Relaxed structures from a DFT study of CH3 adsorbed on TiN(111), with a full layer of NH in the places of the next N

They can include metastable forms and reference structures, such as a clean host or a free molecule. Learned potentials proposed many of the starting structures, and made any amorphous part.

A slab (CH15N48O12Ti48), relaxed in RPBE with the first 48 atoms held:
124
Lattice="10.4686 0 0 -5.2343 9.066 0 0 0 27.3159" pbc="T T F"
O 1.745 0 5.059
O 6.979 0 5.059
O -0.872 1.512 5.059
O 4.361 1.512 5.059
O 1.745 3.022 5.059
O 6.979 3.022 5.059
O -0.872 4.533 5.059
O 4.361 4.533 5.059
O -3.489 6.044 5.059
O 1.745 6.044 5.059
O -0.872 7.555 5.059
O 4.361 7.555 5.059
Ti 3.489 0 6.02
Ti 8.724 0 6.02
Ti 0.872 1.512 6.02
Ti 6.107 1.512 6.02
Ti -1.745 3.022 6.02
Ti 3.489 3.022 6.02
Ti 0.872 4.533 6.02
Ti 6.107 4.533 6.02
Ti -1.745 6.044 6.02
Ti 3.489 6.044 6.02
Ti -4.361 7.555 6.02
Ti 0.872 7.555 6.02
N 0 0 7.254
N 5.234 0 7.254
N 2.617 1.512 7.254
N 7.852 1.512 7.254
N 0 3.022 7.254
N 5.234 3.022 7.254
N -2.617 4.533 7.254
N 2.617 4.533 7.254
N 0 6.044 7.254
N 5.234 6.044 7.254
N -2.617 7.555 7.254
N 2.617 7.555 7.254
Ti 1.745 0 8.487
Ti 6.979 0 8.487
Ti -0.872 1.512 8.487
Ti 4.361 1.512 8.487
Ti 1.745 3.022 8.487
Ti 6.979 3.022 8.487
Ti -0.872 4.533 8.487
Ti 4.361 4.533 8.487
Ti -3.489 6.044 8.487
Ti 1.745 6.044 8.487
Ti -0.872 7.555 8.487
Ti 4.361 7.555 8.487
N 3.49 0.004 9.721
N 0.875 1.513 9.721
N 6.108 1.511 9.722
N -1.744 3.021 9.721
N 3.494 3.03 9.723
N 0.871 4.535 9.722
N 6.107 4.534 9.725
N -1.752 6.046 9.722
N 3.49 6.045 9.725
N -4.361 7.556 9.723
N 0.871 7.555 9.722
N 3.495 9.06 9.722
Ti 2.627 1.529 10.946
Ti 7.862 1.497 10.946
Ti -0.017 6.046 10.946
Ti 0.009 0.009 10.959
Ti 5.236 0.003 10.968
Ti 0.001 3.025 10.968
Ti 5.245 3.02 10.961
Ti -2.614 4.526 10.959
Ti 2.61 4.541 10.961
Ti 5.236 6.048 10.963
Ti -2.614 7.568 10.96
Ti 2.61 7.554 10.959
N 6.982 0.005 12.187
N 4.36 1.512 12.188
N 9.593 1.514 12.188
N 1.746 3.021 12.188
N 6.973 3.036 12.187
N -0.869 4.538 12.187
N 4.362 4.534 12.188
N -3.489 6.045 12.187
N 1.76 6.046 12.187
N -0.869 7.554 12.188
N 4.362 7.556 12.188
N -3.496 9.055 12.189
Ti 3.492 0.003 13.432
Ti 8.722 0.014 13.424
Ti 0.874 1.514 13.432
Ti 6.108 1.517 13.431
Ti -1.743 3.029 13.431
Ti 3.488 3.019 13.426
Ti 0.877 4.537 13.431
Ti -1.732 6.049 13.424
Ti 0.878 7.56 13.431
Ti 6.082 4.588 13.522
Ti 3.549 6.05 13.523
Ti 6.083 7.514 13.521
N -0.001 0.013 14.52
N 5.235 0.003 14.513
N 2.618 1.512 14.516
N 7.852 1.514 14.516
N 0.002 3.024 14.513
N 5.233 3.013 14.52
N -2.605 4.531 14.521
N 2.61 4.528 14.52
N 0.003 6.046 14.516
N 5.235 6.046 14.458
N -2.605 7.561 14.52
N 2.609 7.565 14.521
H 2.611 1.5 15.536
H 7.843 1.516 15.536
H -0.004 3.018 15.534
H 5.211 3.017 15.541
H -2.605 4.549 15.541
H 2.624 4.51 15.541
H 0.008 6.04 15.536
H -2.605 7.532 15.541
H 2.625 7.574 15.541
H -0.002 9.061 15.534
H 5.208 9.065 15.541
H 5.384 5.701 17.492
C 5.466 5.522 18.571
H 6.475 5.163 18.811
H 4.732 4.766 18.878
H 5.275 6.454 19.117

A slab (H12N48O12Ti48), relaxed in vdW-DF2 with the first 48 atoms held:
120
Lattice="10.6041 0 0 -5.3021 9.1834 0 0 0 27.6696" pbc="T T F"
O 1.768 0 5.124
O 7.069 0 5.124
O -0.883 1.531 5.124
O 4.418 1.531 5.124
O 1.768 3.061 5.124
O 7.069 3.061 5.124
O -0.883 4.592 5.124
O 4.418 4.592 5.124
O -3.535 6.122 5.124
O 1.768 6.122 5.124
O -0.883 7.653 5.124
O 4.418 7.653 5.124
Ti 3.534 0 6.098
Ti 8.837 0 6.098
Ti 0.883 1.531 6.098
Ti 6.186 1.531 6.098
Ti -1.768 3.061 6.098
Ti 3.534 3.061 6.098
Ti 0.883 4.592 6.098
Ti 6.186 4.592 6.098
Ti -1.768 6.122 6.098
Ti 3.534 6.122 6.098
Ti -4.418 7.653 6.098
Ti 0.883 7.653 6.098
N 0 0 7.348
N 5.302 0 7.348
N 2.651 1.531 7.348
N 7.953 1.531 7.348
N 0 3.061 7.348
N 5.302 3.061 7.348
N -2.651 4.592 7.348
N 2.651 4.592 7.348
N 0 6.122 7.348
N 5.302 6.122 7.348
N -2.651 7.653 7.348
N 2.651 7.653 7.348
Ti 1.768 0 8.597
Ti 7.069 0 8.597
Ti -0.883 1.531 8.597
Ti 4.418 1.531 8.597
Ti 1.768 3.061 8.597
Ti 7.069 3.061 8.597
Ti -0.883 4.592 8.597
Ti 4.418 4.592 8.597
Ti -3.535 6.122 8.597
Ti 1.768 6.122 8.597
Ti -0.883 7.653 8.597
Ti 4.418 7.653 8.597
N 3.527 -0.001 9.85
N 8.839 0 9.85
N 0.885 1.53 9.849
N -1.761 3.054 9.846
N 3.534 3.063 9.848
N 0.883 4.6 9.841
N 6.188 4.588 9.847
N -1.769 6.122 9.847
N 0.883 7.657 9.849
N 6.192 1.53 9.85
N 3.537 6.13 9.851
N 6.183 7.646 9.851
Ti 5.281 0.008 11.093
Ti 2.661 1.536 11.096
Ti 7.968 1.528 11.12
Ti 0.018 3.081 11.097
Ti 5.307 3.052 11.109
Ti 2.642 4.599 11.09
Ti 7.962 4.57 11.077
Ti -0.005 6.135 11.115
Ti 5.306 6.102 11.113
Ti -2.656 7.646 11.112
Ti 2.642 7.664 11.099
Ti -5.292 9.169 11.105
N 7.085 0.003 12.348
N -0.878 1.534 12.348
N 1.764 3.052 12.347
N 7.066 3.069 12.347
N -0.89 4.595 12.342
N 4.408 4.586 12.344
N 1.769 6.123 12.344
N 7.063 6.129 12.34
N -0.879 7.656 12.342
N 4.42 7.655 12.35
N 1.777 0.001 12.351
N 4.412 1.528 12.356
Ti 3.543 3.134 13.54
Ti 0.789 1.536 13.583
Ti 6.179 1.54 13.614
Ti -1.781 3.09 13.609
Ti 0.884 4.609 13.619
Ti 6.192 4.602 13.607
Ti -1.773 6.127 13.597
Ti 3.533 6.136 13.603
Ti 0.891 7.661 13.606
Ti -1.735 9.143 13.587
Ti 8.893 0.012 13.727
Ti -4.452 7.733 13.725
N 0.014 0.026 14.625
N 7.939 1.546 14.7
N -0.003 3.08 14.687
N 5.277 3.06 14.692
N 2.648 4.597 14.69
N 7.946 4.596 14.699
N 0 6.127 14.687
N 5.301 6.119 14.694
N -2.642 7.635 14.696
N 2.648 7.655 14.705
N 0.011 9.179 14.691
N 2.701 1.42 14.94
H 1.981 1.034 15.556
H 3.349 1.872 15.586
H 7.949 1.564 15.72
H -0.006 3.039 15.705
H 5.332 3.124 15.709
H -2.651 4.615 15.718
H 2.658 4.587 15.71
H -0.014 6.122 15.707
H 5.282 6.112 15.713
H -2.61 7.65 15.715
H 2.644 7.618 15.723
H 0 9.171 15.71
